Relaxed structures: P6222 NbSi2(10-10) on I-42d AgInSe2(101)

4 cells of NbSi2(10-10) on 3 of AgInSe2(101), with [2-42-3] along [1-3-1]; the film is strained by +1.0% and −3.9% in the plane and +0.5% along its normal. The learned potential PET-MAD placed the film on the substrate, for up to three pairs of terminations. DFT then relaxed up to 6 Å on each side of the interface, with the rest of the substrate held and the rest of the film rigid, and the same atoms of each slab alone.

The interface (30 Ag, 30 In, 36 Nb, 60 Se and 72 Si atoms), relaxed in r2SCAN+rVV10:
228
Lattice="9.1924 6.639 0 -9.1924 6.639 0 0 0 51.84" pbc="T T F"
Se -5.031 7.857 6.642
Se 1.097 7.857 6.642
Se 7.225 7.857 6.642
Ag -3.186 6.378 7.347
Ag 2.943 6.378 7.347
Ag -0.121 13.017 7.347
Ag -0.314 2.544 8.069
Ag -3.378 9.183 8.069
Ag 2.75 9.183 8.069
Se -1.37 5.061 8.412
Se 4.758 5.061 8.412
Se 1.694 11.7 8.412
In -6.029 7.21 8.91
In 0.099 7.21 8.91
In 6.227 7.21 8.91
Se 1.633 2.544 9.736
Se -1.431 9.182 9.736
Se 4.698 9.182 9.736
In -3.044 4.623 10.373
In 3.084 4.623 10.373
In 0.02 11.262 10.373
Se -4.601 6.586 11.015
Se 1.527 6.586 11.015
Se 7.656 6.586 11.015
Ag 0 1.964 11.726
Ag -3.064 8.603 11.726
Ag 3.064 8.603 11.726
Se -1.565 3.978 12.406
Se 4.564 3.978 12.406
Se 1.5 10.616 12.406
Ag -6.128 5.991 13.085
Ag 0 5.991 13.085
Ag 6.128 5.991 13.085
Se 1.532 1.38 13.794
Se -1.532 8.019 13.794
Se 4.596 8.019 13.794
In -3.064 3.378 14.445
In 3.064 3.378 14.445
In 0 10.017 14.445
Se -4.564 5.392 15.124
Se 1.565 5.392 15.124
Se -1.5 12.031 15.124
In 0 0.766 15.804
In -3.064 7.405 15.804
In 3.064 7.405 15.804
Se -1.532 2.764 16.454
Se -4.596 9.403 16.454
Se 1.532 9.403 16.454
Ag -6.128 4.793 17.163
Ag 0 4.793 17.163
Ag 6.128 4.793 17.163
Se -7.693 6.806 17.843
Se -1.565 6.806 17.843
Se 4.564 6.806 17.843
Ag -6.128 8.819 18.522
Ag 0 8.819 18.522
Ag 6.128 8.819 18.522
Se -4.596 4.209 19.23
Se 1.532 4.209 19.23
Se -1.532 10.848 19.23
In -3.064 6.207 19.881
In 3.064 6.207 19.881
In 0 12.846 19.881
Se -1.5 1.581 20.561
Se -4.564 8.22 20.561
Se 1.565 8.22 20.561
In 0 3.594 21.24
In -3.064 10.233 21.24
In 3.064 10.233 21.24
Se -7.66 5.593 21.891
Se -1.532 5.593 21.891
Se 4.596 5.593 21.891
Ag -6.128 7.621 22.599
Ag 0 7.621 22.599
Ag 6.128 7.621 22.599
Se 1.5 2.995 23.279
Se -1.565 9.634 23.279
Se 4.564 9.634 23.279
Ag -3.064 5.009 23.959
Ag 3.064 5.009 23.959
Ag 0 11.648 23.959
Se -4.596 7.037 24.667
Se 1.532 7.037 24.667
Se 7.66 7.037 24.667
In 0 2.396 25.318
In -3.064 9.035 25.318
In 3.064 9.035 25.318
Se -1.5 4.41 25.997
Se 4.629 4.41 25.997
Se 1.565 11.049 25.997
In -6.128 6.423 26.677
In 0 6.423 26.677
In 6.128 6.423 26.677
Se 1.532 1.782 27.328
Se -1.532 8.421 27.328
Se 4.596 8.421 27.328
Ag 2.803 4.034 27.873
Ag -3.262 3.982 28.02
Ag 0.154 10.342 28.136
Se 7.402 5.551 28.732
Se 1.554 6.118 28.715
Se -4.843 5.816 28.888
Ag 0.116 0.573 29.098
Ag -2.993 7.585 29.355
Se -1.237 3.052 29.454
Ag 3.251 8.143 29.583
Se -4.798 9.575 29.728
Se 1.641 10.079 30.295
In -0.298 5.271 30.363
In 5.509 5.133 30.505
In -5.878 5.226 31.39
Se -1.266 7.462 31.385
Se -8.199 7.324 31.586
In -1.715 2.022 31.799
Se 4.554 7.184 31.819
In 3.139 2.275 31.861
Se 1.643 4.581 32.123
Se -3.12 4.498 32.16
In 1.116 8.61 32.387
Se -2.067 10.983 32.393
Nb -2.166 6.544 33.727
Nb -6.862 6.634 33.722
Nb 2.596 6.56 33.722
Nb 6.915 6.629 33.851
Si 1.379 11.066 34.402
Si -3.288 4.415 34.491
Si 5.915 4.375 34.466
Si 1.306 4.453 34.477
Si -5.658 8.729 34.477
Si 3.537 8.738 34.527
Si -1.124 2.076 34.575
Si -1.15 8.685 34.566
Si -4.493 6.581 34.897
Si 0.153 6.562 34.888
Si -9.105 6.6 35.007
Si 4.73 6.614 35.148
Nb 1.243 2.177 35.819
Nb -5.599 4.371 35.819
Nb -1.012 4.371 35.799
Nb 3.563 4.368 35.811
Nb -3.375 8.798 35.833
Nb 1.211 8.828 35.759
Nb -1.049 11.039 35.81
Nb 5.832 8.831 35.878
Si -6.787 6.583 36.54
Si -2.18 6.59 36.524
Si 2.406 6.62 36.542
Si 7.01 6.605 36.585
Si -1.093 2.167 37.249
Si 1.319 4.389 37.234
Si 5.913 4.382 37.239
Si -5.698 8.798 37.232
Si -1.089 8.801 37.218
Si 3.486 8.804 37.222
Si 1.311 11.029 37.189
Si -3.283 4.398 37.251
Nb -9.081 6.595 37.877
Nb -4.486 6.599 37.855
Nb 0.113 6.59 37.857
Nb 4.704 6.599 37.894
Si 1.294 2.174 38.527
Si -5.679 4.375 38.522
Si -1.077 4.381 38.525
Si 3.519 4.375 38.518
Si -3.3 8.812 38.531
Si 1.286 8.824 38.513
Si 5.884 8.812 38.546
Si -1.073 11.017 38.518
Si -6.781 6.597 39.22
Si -2.19 6.598 39.217
Si 2.399 6.603 39.219
Si 7.008 6.596 39.24
Nb -1.04 2.184 39.96
Nb -3.338 4.37 39.96
Nb 1.259 4.37 39.96
Nb 5.855 4.37 39.96
Nb -5.636 8.823 39.96
Nb -1.04 8.823 39.96
Nb 3.556 8.823 39.96
Nb 1.259 11.009 39.96
Si -9.082 6.595 40.732
Si -4.486 6.595 40.732
Si 0.11 6.595 40.732
Si 4.707 6.595 40.732
Si 1.217 2.155 41.377
Si -5.598 4.396 41.375
Si -1.001 4.396 41.375
Si 3.595 4.396 41.375
Si -3.379 8.794 41.377
Si 1.217 8.794 41.377
Si 5.813 8.794 41.377
Si -1.001 11.035 41.375
Nb -6.783 6.596 42.019
Nb -2.187 6.596 42.019
Nb 2.409 6.596 42.019
Nb 7.006 6.596 42.019
Si -0.97 2.187 42.651
Si -3.411 4.371 42.652
Si 1.185 4.371 42.652
Si 5.781 4.371 42.652
Si -5.566 8.825 42.651
Si -0.97 8.825 42.651
Si 3.626 8.825 42.651
Si 1.185 11.01 42.652
Si -9.083 6.596 43.464
Si -4.487 6.596 43.464
Si 0.109 6.596 43.464
Si 4.705 6.596 43.464
Nb 1.303 2.203 44.083
Nb -5.685 4.355 44.083
Nb -1.089 4.355 44.083
Nb 3.507 4.355 44.083
Nb -3.293 8.842 44.083
Nb 1.303 8.842 44.083
Nb 5.9 8.842 44.083
Nb -1.089 10.994 44.083
Si -6.784 6.599 44.779
Si -2.188 6.599 44.779
Si 2.409 6.599 44.779
Si 7.005 6.599 44.779
Si -0.897 1.937 45.264
Si -3.488 4.631 45.267
Si 1.108 4.631 45.267
Si 5.704 4.631 45.267
Si -5.493 8.576 45.264
Si -0.897 8.576 45.264
Si 3.699 8.576 45.264
Si 1.108 11.27 45.267

The strained slab of P6222 NbSi2(10-10) alone (36 Nb and 72 Si atoms), relaxed in r2SCAN+rVV10:
108
Lattice="9.1924 6.639 0 -9.1924 6.639 0 0 0 25.6" pbc="T T F"
Nb -6.768 6.594 7.112
Nb -2.172 6.593 7.112
Nb 2.425 6.594 7.112
Nb 7.021 6.593 7.112
Si -1.063 2.104 7.599
Si -3.278 4.443 7.598
Si 1.318 4.443 7.598
Si 5.914 4.444 7.598
Si -5.66 8.743 7.599
Si -1.063 8.743 7.599
Si 3.533 8.743 7.599
Si 1.318 11.083 7.598
Si -9.066 6.593 8.245
Si -4.47 6.592 8.245
Si 0.126 6.593 8.245
Si 4.723 6.593 8.245
Nb 1.265 2.176 8.991
Nb -5.608 4.372 8.992
Nb -1.012 4.372 8.992
Nb 3.584 4.372 8.992
Nb -3.331 8.815 8.991
Nb 1.265 8.815 8.991
Nb 5.861 8.815 8.991
Nb -1.012 11.011 8.992
Si -6.768 6.593 9.772
Si -2.172 6.593 9.772
Si 2.425 6.593 9.772
Si 7.021 6.593 9.772
Si -1.073 2.159 10.404
Si -3.27 4.387 10.404
Si 1.326 4.387 10.404
Si 5.922 4.388 10.404
Si -5.669 8.798 10.404
Si -1.073 8.798 10.404
Si 3.523 8.798 10.404
Si 1.326 11.026 10.404
Nb -9.066 6.593 11.092
Nb -4.47 6.593 11.092
Nb 0.126 6.593 11.092
Nb 4.723 6.593 11.092
Si 1.314 2.179 11.717
Si -5.658 4.366 11.717
Si -1.061 4.366 11.717
Si 3.535 4.366 11.717
Si -3.282 8.819 11.717
Si 1.314 8.818 11.717
Si 5.91 8.819 11.717
Si -1.061 11.005 11.717
Si -6.768 6.592 12.438
Si -2.172 6.592 12.438
Si 2.425 6.592 12.438
Si 7.021 6.592 12.438
Nb -1.023 2.18 13.16
Nb -3.321 4.366 13.16
Nb 1.276 4.366 13.16
Nb 5.872 4.366 13.16
Nb -5.619 8.819 13.16
Nb -1.023 8.819 13.16
Nb 3.573 8.819 13.16
Nb 1.275 11.005 13.16
Si -9.065 6.591 13.931
Si -4.469 6.591 13.931
Si 0.127 6.591 13.931
Si 4.723 6.591 13.931
Si 1.234 2.151 14.577
Si -5.581 4.392 14.575
Si -0.985 4.392 14.575
Si 3.612 4.392 14.575
Si -3.363 8.79 14.577
Si 1.234 8.79 14.577
Si 5.83 8.79 14.577
Si -0.984 11.031 14.575
Nb -6.766 6.592 15.219
Nb -2.17 6.592 15.219
Nb 2.426 6.592 15.219
Nb 7.022 6.592 15.219
Si -0.953 2.182 15.851
Si -3.394 4.367 15.852
Si 1.202 4.367 15.852
Si 5.798 4.367 15.852
Si -5.549 8.821 15.851
Si -0.953 8.821 15.851
Si 3.643 8.821 15.851
Si 1.202 11.005 15.852
Si -9.066 6.592 16.663
Si -4.47 6.592 16.663
Si 0.126 6.592 16.663
Si 4.722 6.592 16.663
Nb 1.32 2.199 17.283
Nb -5.668 4.351 17.283
Nb -1.072 4.351 17.283
Nb 3.524 4.351 17.283
Nb -3.276 8.838 17.283
Nb 1.32 8.838 17.283
Nb 5.916 8.838 17.283
Nb -1.072 10.989 17.283
Si -6.767 6.595 17.979
Si -2.171 6.595 17.979
Si 2.425 6.595 17.979
Si 7.022 6.595 17.979
Si -0.88 1.933 18.463
Si -3.471 4.627 18.466
Si 1.125 4.627 18.466
Si 5.721 4.627 18.466
Si -5.476 8.572 18.463
Si -0.88 8.572 18.463
Si 3.716 8.572 18.463
Si 1.125 11.266 18.466

The interface (30 Ag, 30 In, 36 Nb, 60 Se and 72 Si atoms), relaxed in r2SCAN+rVV10:
228
Lattice="9.1924 6.639 0 -9.1924 6.639 0 0 0 51.84" pbc="T T F"
Se -1.385 5.175 6.596
Se 4.744 5.175 6.596
Se 1.68 11.814 6.596
Se 1.494 2.68 7.508
Se -1.57 9.319 7.508
Se 4.558 9.319 7.508
In -6.527 7.086 7.884
In -0.399 7.086 7.884
In 5.729 7.086 7.884
In -3.083 4.545 8.408
In 3.045 4.545 8.408
In -0.019 11.184 8.408
Se -4.416 6.675 9.258
Se 1.713 6.675 9.258
Se 7.841 6.675 9.258
Ag 0.228 2.178 9.74
Ag -2.836 8.817 9.74
Ag 3.292 8.817 9.74
Se -1.597 3.963 10.492
Se 4.532 3.963 10.492
Se 1.468 10.602 10.492
Ag -6.144 5.971 11.135
Ag -0.015 5.971 11.135
Ag 6.113 5.971 11.135
Se 1.532 1.38 11.892
Se -1.532 8.019 11.892
Se 4.596 8.019 11.892
In -3.064 3.378 12.543
In 3.064 3.378 12.543
In 0 10.017 12.543
Se -4.564 5.392 13.223
Se 1.565 5.392 13.223
Se -1.5 12.031 13.223
In 0 0.766 13.902
In -3.064 7.405 13.902
In 3.064 7.405 13.902
Se -1.532 2.764 14.553
Se -4.596 9.403 14.553
Se 1.532 9.403 14.553
Ag -6.128 4.793 15.261
Ag 0 4.793 15.261
Ag 6.128 4.793 15.261
Se -7.693 6.806 15.941
Se -1.565 6.806 15.941
Se 4.564 6.806 15.941
Ag -6.128 8.819 16.62
Ag 0 8.819 16.62
Ag 6.128 8.819 16.62
Se -4.596 4.209 17.329
Se 1.532 4.209 17.329
Se -1.532 10.848 17.329
In -3.064 6.207 17.98
In 3.064 6.207 17.98
In 0 12.846 17.98
Se -1.5 1.581 18.659
Se -4.564 8.22 18.659
Se 1.565 8.22 18.659
In 0 3.594 19.339
In -3.064 10.233 19.339
In 3.064 10.233 19.339
Se -7.66 5.593 19.989
Se -1.532 5.593 19.989
Se 4.596 5.593 19.989
Ag -6.128 7.621 20.698
Ag 0 7.621 20.698
Ag 6.128 7.621 20.698
Se 1.5 2.995 21.377
Se -1.565 9.634 21.377
Se 4.564 9.634 21.377
Ag -3.064 5.009 22.057
Ag 3.064 5.009 22.057
Ag 0 11.648 22.057
Se -4.596 7.037 22.765
Se 1.532 7.037 22.765
Se 7.66 7.037 22.765
In 0 2.396 23.416
In -3.064 9.035 23.416
In 3.064 9.035 23.416
Se -1.5 4.41 24.096
Se 4.629 4.41 24.096
Se 1.565 11.049 24.096
In -6.128 6.423 24.775
In 0 6.423 24.775
In 6.128 6.423 24.775
Se 1.532 1.782 25.426
Se -1.532 8.421 25.426
Se 4.596 8.421 25.426
Ag -3.064 3.811 26.134
Ag 3.064 3.811 26.134
Ag 0 10.45 26.134
Se -4.629 5.824 26.814
Se 1.5 5.824 26.814
Se 7.628 5.824 26.814
Ag 0 1.198 27.493
Ag -3.064 7.837 27.493
Ag 3.064 7.837 27.493
Se -4.543 9.93 28.072
Se 1.567 9.89 28.086
Se -1.516 3.24 28.206
In -6.128 5.237 28.846
In 6.061 5.352 28.838
In 0.069 5.213 28.889
Se -7.684 7.22 29.549
Se -1.536 7.118 29.593
Se 4.458 7.174 29.712
In 3.021 2.637 30.006
In -0.028 9.219 30.03
In -3.169 2.593 30.106
Se -1.394 11.327 30.705
Se -4.609 4.657 30.87
Se 1.595 4.601 30.962
Se -4.098 8.617 31.4
Se 1.761 8.549 31.756
Ag 0.564 12.8 31.808
Ag -2.626 6.34 31.944
Se -1.962 1.498 32.161
Ag 2.523 10.981 32.706
Ag 3.462 5.594 32.831
Ag -2.795 10.579 32.81
Ag -0.218 5.21 32.879
Nb 5.06 8.033 33.786
Nb -4.288 8.082 33.831
Nb 0.334 8.08 33.819
Nb 0.176 1.488 33.869
Si -7.889 5.926 34.278
Si -3.155 5.878 34.376
Si 3.738 3.547 34.542
Si 5.949 5.843 34.466
Si -0.844 10.162 34.484
Si -0.903 3.538 34.646
Si 1.435 5.992 34.647
Si 3.888 10.108 34.552
Si -6.632 8.033 34.961
Si -1.998 8.032 35.044
Si 2.637 8.085 34.985
Si 7.167 8.028 35.186
Nb -5.471 5.814 35.793
Nb -0.866 5.84 35.847
Nb 3.716 5.84 35.822
Nb -3.138 10.249 35.824
Nb 1.466 10.299 35.796
Nb -0.851 12.47 35.839
Nb -3.162 3.636 35.894
Nb 1.419 3.591 35.855
Si 0.279 1.402 36.612
Si -4.327 8.041 36.6
Si 4.881 8.036 36.594
Si 0.301 8.063 36.587
Si 3.772 3.619 37.237
Si -7.8 5.847 37.235
Si -3.215 5.854 37.245
Si -0.81 10.249 37.237
Si -0.811 3.622 37.28
Si 1.383 5.832 37.278
Si 5.974 5.825 37.251
Si 3.775 10.261 37.255
Nb -6.616 8.047 37.911
Nb 7.173 8.04 37.933
Nb -2.011 8.052 37.915
Nb 2.586 8.053 37.915
Si -5.421 5.831 38.544
Si 1.394 10.275 38.541
Si -0.823 12.454 38.545
Si -3.203 3.636 38.565
Si 1.397 3.626 38.563
Si -0.827 5.834 38.569
Si 3.763 5.825 38.562
Si -3.206 10.266 38.567
Si 0.282 1.409 39.268
Si -4.316 8.049 39.257
Si 4.877 8.049 39.269
Si 0.286 8.053 39.259
Nb -0.866 3.636 39.996
Nb 3.73 3.636 39.996
Nb -7.761 5.822 39.996
Nb -3.165 5.822 39.996
Nb 1.431 5.822 39.996
Nb 6.028 5.822 39.996
Nb -0.866 10.275 39.996
Nb 3.73 10.275 39.996
Si -6.613 8.047 40.767
Si -2.017 8.047 40.767
Si 2.58 8.047 40.767
Si 7.176 8.047 40.767
Si -3.123 3.608 41.413
Si 1.473 3.608 41.413
Si -5.501 5.848 41.41
Si -0.905 5.848 41.41
Si 3.691 5.848 41.41
Si -3.123 10.247 41.413
Si 1.473 10.247 41.413
Si -0.905 12.487 41.41
Nb 0.281 1.41 42.055
Nb -4.316 8.049 42.055
Nb 0.281 8.049 42.055
Nb 4.877 8.049 42.055
Si -0.936 3.639 42.687
Si 3.66 3.639 42.687
Si -7.687 5.823 42.687
Si -3.091 5.823 42.687
Si 1.505 5.823 42.687
Si 6.101 5.823 42.687
Si -0.936 10.278 42.687
Si 3.66 10.278 42.687
Si -6.612 8.049 43.499
Si -2.015 8.049 43.499
Si 2.581 8.049 43.499
Si 7.177 8.049 43.499
Nb -3.21 3.655 44.118
Nb 1.387 3.655 44.118
Nb -5.413 5.807 44.118
Nb -0.817 5.807 44.118
Nb 3.779 5.807 44.118
Nb -3.21 10.294 44.118
Nb 1.387 10.294 44.118
Nb -0.817 12.446 44.118
Si 0.282 1.412 44.815
Si -4.315 8.051 44.815
Si 0.282 8.051 44.815
Si 4.878 8.051 44.815
Si -1.009 3.389 45.299
Si 3.587 3.389 45.299
Si -7.61 6.083 45.302
Si -3.014 6.083 45.302
Si 1.582 6.083 45.302
Si 6.178 6.083 45.302
Si -1.009 10.028 45.299
Si 3.587 10.028 45.299

The interface (30 Ag, 30 In, 36 Nb, 60 Se and 72 Si atoms), relaxed in r2SCAN+rVV10:
228
Lattice="9.1924 6.639 0 -9.1924 6.639 0 0 0 51.84" pbc="T T F"
Se -1.385 5.175 6.515
Se 4.744 5.175 6.515
Se 1.68 11.814 6.515
Se 1.494 2.68 7.427
Se -1.57 9.319 7.427
Se 4.558 9.319 7.427
In -6.527 7.086 7.803
In -0.399 7.086 7.803
In 5.729 7.086 7.803
In -3.083 4.545 8.327
In 3.045 4.545 8.327
In -0.019 11.184 8.327
Se -4.416 6.675 9.177
Se 1.713 6.675 9.177
Se 7.841 6.675 9.177
Ag 0.228 2.178 9.659
Ag -2.836 8.817 9.659
Ag 3.292 8.817 9.659
Se -1.597 3.963 10.411
Se 4.532 3.963 10.411
Se 1.468 10.602 10.411
Ag -6.144 5.971 11.054
Ag -0.015 5.971 11.054
Ag 6.113 5.971 11.054
Se 1.532 1.38 11.811
Se -1.532 8.019 11.811
Se 4.596 8.019 11.811
In -3.064 3.378 12.462
In 3.064 3.378 12.462
In 0 10.017 12.462
Se -4.564 5.392 13.141
Se 1.565 5.392 13.141
Se -1.5 12.031 13.141
In 0 0.766 13.821
In -3.064 7.405 13.821
In 3.064 7.405 13.821
Se -1.532 2.764 14.472
Se -4.596 9.403 14.472
Se 1.532 9.403 14.472
Ag -6.128 4.793 15.18
Ag 0 4.793 15.18
Ag 6.128 4.793 15.18
Se -7.693 6.806 15.86
Se -1.565 6.806 15.86
Se 4.564 6.806 15.86
Ag -6.128 8.819 16.539
Ag 0 8.819 16.539
Ag 6.128 8.819 16.539
Se -4.596 4.209 17.248
Se 1.532 4.209 17.248
Se -1.532 10.848 17.248
In -3.064 6.207 17.898
In 3.064 6.207 17.898
In 0 12.846 17.898
Se -1.5 1.581 18.578
Se -4.564 8.22 18.578
Se 1.565 8.22 18.578
In 0 3.594 19.257
In -3.064 10.233 19.257
In 3.064 10.233 19.257
Se -7.66 5.593 19.908
Se -1.532 5.593 19.908
Se 4.596 5.593 19.908
Ag -6.128 7.621 20.617
Ag 0 7.621 20.617
Ag 6.128 7.621 20.617
Se 1.5 2.995 21.296
Se -1.565 9.634 21.296
Se 4.564 9.634 21.296
Ag -3.064 5.009 21.976
Ag 3.064 5.009 21.976
Ag 0 11.648 21.976
Se -4.596 7.037 22.684
Se 1.532 7.037 22.684
Se 7.66 7.037 22.684
In 0 2.396 23.335
In -3.064 9.035 23.335
In 3.064 9.035 23.335
Se -1.5 4.41 24.014
Se 4.629 4.41 24.014
Se 1.565 11.049 24.014
In -6.128 6.423 24.694
In 0 6.423 24.694
In 6.128 6.423 24.694
Se 1.532 1.782 25.345
Se -1.532 8.421 25.345
Se 4.596 8.421 25.345
Ag -3.064 3.811 26.053
Ag 3.064 3.811 26.053
Ag 0 10.45 26.053
Se -4.629 5.824 26.733
Se 1.5 5.824 26.733
Se 7.628 5.824 26.733
Ag 0 1.198 27.412
Ag -3.064 7.837 27.412
Ag 3.064 7.837 27.412
Se -4.464 9.945 27.965
Se -1.514 3.249 28.064
Se 1.56 9.888 28.108
In -6.068 5.227 28.795
In 0.024 5.207 28.809
In 6.127 5.324 28.814
Se -7.574 7.269 29.293
Se -1.532 7.163 29.597
Se 4.533 7.244 29.598
In 3.123 2.697 29.874
In -3.11 2.651 30.056
In -0.015 9.243 30.064
Se 1.843 4.825 30.668
Se -4.439 4.758 30.764
Se -1.568 11.197 30.812
Ag 0.462 12.907 31.391
Se -1.145 1.955 31.586
Se -4.777 8.276 31.814
Ag -2.327 6.617 32.109
Ag 3.643 6.831 32.149
Se 1.505 8.741 32.239
Ag -6.499 4.79 32.48
Ag 1.194 3.202 32.63
Ag -2.651 10.533 33.219
Si -6.122 8.461 33.739
Si -1.632 1.913 33.848
Si 5.378 6.004 33.784
Si 0.891 12.615 33.774
Si -1.518 8.441 33.892
Si 0.915 5.816 34.046
Si -3.715 5.87 34.051
Si 3.074 8.564 34.062
Si -4.927 3.915 34.544
Si -0.436 3.86 34.605
Si 4.159 3.9 34.56
Si -0.269 10.61 34.593
Nb -1.468 6.162 35.129
Nb 0.795 8.328 35.131
Nb 0.768 1.651 35.166
Nb -6.049 6.179 35.2
Nb 3.136 6.163 35.179
Nb 7.717 6.193 35.183
Nb -3.834 8.345 35.211
Nb 5.408 8.309 35.212
Si -2.664 3.933 35.904
Si 1.913 3.928 35.948
Si 1.962 10.549 35.913
Si -2.638 10.57 36.03
Si -1.549 1.711 36.631
Si -8.336 6.111 36.582
Si -3.744 6.146 36.624
Si 5.455 6.116 36.586
Si 0.839 6.162 36.624
Si -6.158 8.362 36.601
Si -1.554 8.357 36.58
Si 3.048 8.328 36.659
Nb -4.95 3.925 37.286
Nb -0.353 3.929 37.293
Nb 4.245 3.926 37.286
Nb -0.348 10.558 37.303
Si 0.838 1.697 37.894
Si -6.127 6.14 37.909
Si -1.538 6.135 37.914
Si 3.057 6.13 37.934
Si 7.659 6.145 37.902
Si -3.761 8.349 37.914
Si 5.437 8.347 37.903
Si 0.836 8.355 37.917
Si -2.65 3.924 38.609
Si 1.941 3.921 38.609
Si -2.648 10.567 38.629
Si 1.955 10.571 38.614
Nb -1.498 1.698 39.351
Nb -8.391 6.15 39.351
Nb -3.795 6.15 39.351
Nb 0.801 6.15 39.351
Nb 5.397 6.15 39.351
Nb -6.094 8.337 39.351
Nb -1.497 8.337 39.351
Nb 3.099 8.337 39.351
Si -4.944 3.923 40.107
Si -0.348 3.923 40.107
Si 4.248 3.923 40.107
Si -0.348 10.562 40.107
Si 0.753 1.705 40.782
Si -6.042 6.14 40.786
Si -1.445 6.14 40.786
Si 3.151 6.14 40.786
Si 7.747 6.14 40.786
Si -3.844 8.344 40.782
Si 0.753 8.344 40.782
Si 5.349 8.344 40.782
Nb -2.647 3.924 41.405
Nb 1.949 3.924 41.405
Nb -2.647 10.563 41.405
Nb 1.949 10.563 41.405
Si -1.458 1.719 42.092
Si -8.428 6.129 42.097
Si -3.832 6.129 42.097
Si 0.764 6.129 42.097
Si 5.36 6.129 42.097
Si -6.055 8.358 42.092
Si -1.459 8.358 42.092
Si 3.138 8.358 42.092
Si -4.946 3.926 42.721
Si -0.35 3.926 42.721
Si 4.246 3.926 42.721
Si -0.35 10.565 42.721
Nb 0.789 1.698 43.482
Nb -6.082 6.156 43.488
Nb -1.486 6.156 43.488
Nb 3.11 6.156 43.488
Nb 7.707 6.156 43.488
Nb -3.807 8.337 43.482
Nb 0.789 8.337 43.482
Nb 5.385 8.337 43.482
Si -2.646 3.925 44.249
Si 1.95 3.925 44.249
Si -2.646 10.564 44.249
Si 1.95 10.564 44.249
Si -1.455 1.728 44.952
Si -8.428 6.125 44.958
Si -3.832 6.125 44.958
Si 0.764 6.125 44.958
Si 5.361 6.125 44.958
Si -6.051 8.367 44.952
Si -1.455 8.367 44.952
Si 3.141 8.367 44.952
Nb -4.945 3.928 45.375
Nb -0.349 3.928 45.375
Nb 4.248 3.928 45.375
Nb -0.349 10.567 45.375

The strained slab of P6222 NbSi2(10-10) alone (36 Nb and 72 Si atoms), relaxed in r2SCAN+rVV10:
108
Lattice="9.1924 6.639 0 -9.1924 6.639 0 0 0 25.6" pbc="T T F"
Si -1.625 1.971 7.077
Si -3.692 5.878 7.077
Si 0.904 5.878 7.078
Si 5.5 5.878 7.077
Si -6.221 8.61 7.077
Si -1.625 8.61 7.076
Si 2.971 8.61 7.077
Si 0.904 12.517 7.078
Si -4.957 3.925 7.652
Si -0.361 3.925 7.652
Si 4.235 3.925 7.652
Si -0.361 10.564 7.652
Nb 0.747 1.672 8.281
Nb -6.065 6.178 8.281
Nb -1.469 6.178 8.281
Nb 3.128 6.178 8.281
Nb 7.724 6.178 8.281
Nb -3.849 8.311 8.281
Nb 0.747 8.311 8.281
Nb 5.343 8.311 8.281
Si -2.659 3.925 8.96
Si 1.937 3.925 8.96
Si -2.659 10.564 8.96
Si 1.937 10.564 8.96
Si -1.57 1.724 9.699
Si -8.344 6.126 9.699
Si -3.747 6.126 9.699
Si 0.849 6.126 9.699
Si 5.445 6.126 9.699
Si -6.167 8.363 9.699
Si -1.57 8.363 9.699
Si 3.026 8.363 9.699
Nb -4.957 3.925 10.383
Nb -0.361 3.925 10.383
Nb 4.236 3.925 10.383
Nb -0.361 10.564 10.383
Si 0.824 1.712 10.997
Si -6.141 6.139 10.998
Si -1.545 6.139 10.998
Si 3.051 6.139 10.998
Si 7.647 6.139 10.998
Si -3.772 8.351 10.997
Si 0.824 8.351 10.997
Si 5.42 8.351 10.997
Si -2.659 3.925 11.702
Si 1.938 3.925 11.702
Si -2.659 10.565 11.702
Si 1.938 10.565 11.702
Nb -1.51 1.699 12.444
Nb -8.403 6.152 12.444
Nb -3.807 6.152 12.444
Nb 0.789 6.152 12.444
Nb 5.385 6.152 12.444
Nb -6.106 8.338 12.444
Nb -1.51 8.338 12.444
Nb 3.087 8.338 12.444
Si -4.956 3.925 13.199
Si -0.36 3.925 13.199
Si 4.236 3.925 13.199
Si -0.36 10.564 13.199
Si 0.741 1.707 13.875
Si -6.054 6.142 13.879
Si -1.457 6.142 13.879
Si 3.139 6.142 13.879
Si 7.735 6.142 13.879
Si -3.856 8.346 13.875
Si 0.74 8.346 13.875
Si 5.337 8.346 13.875
Nb -2.659 3.925 14.498
Nb 1.937 3.925 14.498
Nb -2.659 10.565 14.498
Nb 1.937 10.565 14.498
Si -1.471 1.721 15.184
Si -8.44 6.13 15.19
Si -3.844 6.13 15.19
Si 0.752 6.13 15.19
Si 5.348 6.13 15.19
Si -6.067 8.36 15.184
Si -1.471 8.36 15.184
Si 3.126 8.36 15.184
Si -4.958 3.928 15.814
Si -0.362 3.928 15.814
Si 4.234 3.928 15.814
Si -0.362 10.567 15.814
Nb 0.777 1.7 16.575
Nb -6.094 6.158 16.58
Nb -1.498 6.158 16.58
Nb 3.098 6.158 16.58
Nb 7.694 6.158 16.58
Nb -3.819 8.339 16.575
Nb 0.777 8.339 16.575
Nb 5.373 8.339 16.575
Si -2.658 3.927 17.342
Si 1.938 3.927 17.342
Si -2.658 10.566 17.342
Si 1.938 10.566 17.342
Si -1.467 1.73 18.045
Si -6.064 8.369 18.045
Si -1.467 8.369 18.045
Si 3.129 8.369 18.045
Si -8.44 6.127 18.051
Si -3.844 6.127 18.051
Si 0.752 6.127 18.051
Si 5.349 6.127 18.051
Nb -4.957 3.93 18.468
Nb -0.361 3.93 18.468
Nb 4.235 3.93 18.468
Nb -0.361 10.569 18.468
